Relaxed surfaces of WIr2 (Cmcm)

Miller indices refer to the conventional cell with roughly a = 8.3 Å, b = 4.8 Å, c = 4.4 Å. A slab's termination, or an adsorbate's site, needn't be the most stable one. Unless it was free, the lattice is the bulk crystal's, which may come from another functional.

A (001) slab (8 Ir and 4 W atoms), relaxed in RPBE:
12
Lattice="4.8562 0 0 2.3931 4.2256 0 0 0 21.3557" pbc="T T F"
W 4.04 1.4 7.448
Ir 1.617 2.799 7.418
Ir 4.017 4.197 7.418
Ir 0.808 1.407 9.556
W 3.21 2.824 9.559
Ir 5.627 4.216 9.556
Ir 1.623 0.009 11.8
W 4.039 1.402 11.796
Ir 6.441 2.818 11.8
Ir 3.233 0.028 13.938
Ir 5.632 1.427 13.938
W 3.209 2.826 13.908

A (001) slab with N added as an adsorbate (24 Ir, 1 N and 12 W atoms), relaxed in RPBE with the first 18 atoms held:
37
Lattice="7.2493 4.2256 0 -0.07 8.4513 0 0 0 21.3557" pbc="T T F"
Ir 1.617 2.799 6.168
Ir 4.017 4.197 6.168
W 1.577 5.625 6.198
W 6.433 5.625 6.198
Ir 4.011 7.025 6.168
Ir 1.554 8.423 6.168
Ir 6.41 8.423 6.168
W 3.97 9.851 6.198
Ir 6.404 11.25 6.168
Ir 0.808 1.407 8.306
W 3.21 2.824 8.309
Ir 0.77 4.216 8.306
Ir 5.627 4.216 8.306
Ir 3.201 5.633 8.306
W 0.747 7.05 8.309
W 5.603 7.05 8.309
Ir 3.164 8.442 8.306
Ir 5.594 9.859 8.306
Ir 1.581 2.812 10.543
Ir 4.023 4.236 10.543
W 1.588 5.607 10.537
W 6.444 5.606 10.535
Ir 3.977 7.05 10.55
Ir 6.404 8.465 10.55
W 3.977 9.839 10.507
Ir 1.564 8.449 10.568
Ir 6.376 11.254 10.568
W 5.649 6.971 12.642
Ir 0.74 1.438 12.682
W 3.161 2.909 12.711
Ir 0.769 4.253 12.699
Ir 5.633 4.29 12.682
Ir 3.17 5.653 12.699
W 0.758 7.031 12.65
Ir 3.149 8.442 12.75
Ir 5.601 9.871 12.75
N 3.92 9.938 13.782

A (001) slab with N added as an adsorbate (24 Ir, 1 N and 12 W atoms), relaxed in RPBE with the first 18 atoms held:
37
Lattice="7.2493 4.2256 0 -0.07 8.4513 0 0 0 21.3557" pbc="T T F"
Ir 1.617 2.799 6.168
Ir 4.017 4.197 6.168
W 1.577 5.625 6.198
W 6.433 5.625 6.198
Ir 4.011 7.025 6.168
Ir 1.554 8.423 6.168
Ir 6.41 8.423 6.168
W 3.97 9.851 6.198
Ir 6.404 11.25 6.168
Ir 0.808 1.407 8.306
W 3.21 2.824 8.309
Ir 0.77 4.216 8.306
Ir 5.627 4.216 8.306
Ir 3.201 5.633 8.306
W 0.747 7.05 8.309
W 5.603 7.05 8.309
Ir 3.164 8.442 8.306
Ir 5.594 9.859 8.306
Ir 1.582 2.805 10.545
Ir 4.01 4.214 10.506
W 6.423 5.614 10.55
Ir 1.549 8.46 10.528
Ir 6.421 8.471 10.534
W 3.973 9.845 10.523
W 1.609 5.611 10.558
Ir 3.966 7.027 10.561
Ir 6.379 11.287 10.575
W 5.637 7.15 12.64
Ir 0.732 1.429 12.697
W 3.132 2.748 12.721
Ir 0.724 4.248 12.669
W 0.755 7.056 12.654
Ir 3.169 8.487 12.677
Ir 5.56 9.834 12.666
Ir 5.676 4.231 12.775
Ir 3.154 5.752 12.793
N 3.948 4.213 13.74

A (001) slab with O added as an adsorbate (24 Ir, 1 O and 12 W atoms), relaxed in RPBE with the first 18 atoms held:
37
Lattice="7.2493 4.2256 0 -0.07 8.4513 0 0 0 21.3557" pbc="T T F"
Ir 1.617 2.799 6.168
Ir 4.017 4.197 6.168
W 1.577 5.625 6.198
W 6.433 5.625 6.198
Ir 4.011 7.025 6.168
Ir 1.554 8.423 6.168
Ir 6.41 8.423 6.168
W 3.97 9.851 6.198
Ir 6.404 11.25 6.168
Ir 0.808 1.407 8.306
W 3.21 2.824 8.309
Ir 0.77 4.216 8.306
Ir 5.627 4.216 8.306
Ir 3.201 5.633 8.306
W 0.747 7.05 8.309
W 5.603 7.05 8.309
Ir 3.164 8.442 8.306
Ir 5.594 9.859 8.306
Ir 1.582 2.802 10.516
Ir 4.031 4.229 10.516
W 1.589 5.606 10.521
W 6.439 5.616 10.547
Ir 3.978 7.037 10.544
Ir 1.551 8.467 10.539
Ir 6.415 8.457 10.544
W 3.962 9.865 10.521
Ir 6.367 11.274 10.539
W 0.75 7.044 12.63
W 5.601 7.053 12.644
Ir 0.766 1.41 12.685
Ir 0.776 4.26 12.669
Ir 5.645 4.254 12.685
Ir 3.16 5.649 12.669
Ir 3.182 8.475 12.655
Ir 5.556 9.859 12.655
W 3.184 2.869 13.126
O 3.222 2.804 14.84

A (001) slab with O added as an adsorbate (24 Ir, 1 O and 12 W atoms), relaxed in RPBE with the first 18 atoms held:
37
Lattice="7.2493 4.2256 0 -0.07 8.4513 0 0 0 21.3557" pbc="T T F"
Ir 1.617 2.799 6.168
Ir 4.017 4.197 6.168
W 1.577 5.625 6.198
W 6.433 5.625 6.198
Ir 4.011 7.025 6.168
Ir 1.554 8.423 6.168
Ir 6.41 8.423 6.168
W 3.97 9.851 6.198
Ir 6.404 11.25 6.168
Ir 0.808 1.407 8.306
W 3.21 2.824 8.309
Ir 0.77 4.216 8.306
Ir 5.627 4.216 8.306
Ir 3.201 5.633 8.306
W 0.747 7.05 8.309
W 5.603 7.05 8.309
Ir 3.164 8.442 8.306
Ir 5.594 9.859 8.306
W 1.583 5.616 10.532
W 6.442 5.61 10.521
Ir 3.984 7.036 10.546
Ir 6.413 8.451 10.546
W 3.983 9.829 10.534
Ir 1.589 2.802 10.556
Ir 4.028 4.224 10.556
Ir 1.552 8.469 10.559
Ir 6.364 11.274 10.559
W 3.221 2.806 12.645
W 0.783 6.988 12.644
Ir 0.79 1.438 12.724
Ir 5.609 4.246 12.724
Ir 0.79 4.285 12.675
Ir 3.131 5.65 12.675
W 5.555 7.133 12.732
Ir 3.18 8.482 12.703
Ir 5.551 9.864 12.703
O 6.325 5.811 13.978

A (001) slab (24 Ir and 12 W atoms), relaxed in RPBE with the first 18 atoms held:
36
Lattice="7.2493 4.2256 0 -0.07 8.4513 0 0 0 21.3557" pbc="T T F"
Ir 1.617 2.799 6.168
Ir 4.017 4.197 6.168
W 1.577 5.625 6.198
W 6.433 5.625 6.198
Ir 4.011 7.025 6.168
Ir 1.554 8.423 6.168
Ir 6.41 8.423 6.168
W 3.97 9.851 6.198
Ir 6.404 11.25 6.168
Ir 0.808 1.407 8.306
W 3.21 2.824 8.309
Ir 0.77 4.216 8.306
Ir 5.627 4.216 8.306
Ir 3.201 5.633 8.306
W 0.747 7.05 8.309
W 5.603 7.05 8.309
Ir 3.164 8.442 8.306
Ir 5.594 9.859 8.306
Ir 1.586 2.814 10.55
Ir 4.019 4.232 10.55
W 1.579 5.622 10.544
W 6.435 5.623 10.545
Ir 3.98 7.041 10.549
Ir 1.556 8.457 10.549
Ir 6.411 8.458 10.549
W 3.971 9.85 10.545
Ir 6.373 11.265 10.549
Ir 0.772 1.424 12.69
W 3.208 2.828 12.655
Ir 0.773 4.256 12.689
Ir 5.63 4.256 12.69
Ir 3.165 5.651 12.689
W 0.745 7.052 12.656
W 5.601 7.053 12.655
Ir 3.167 8.483 12.689
Ir 5.557 9.875 12.689
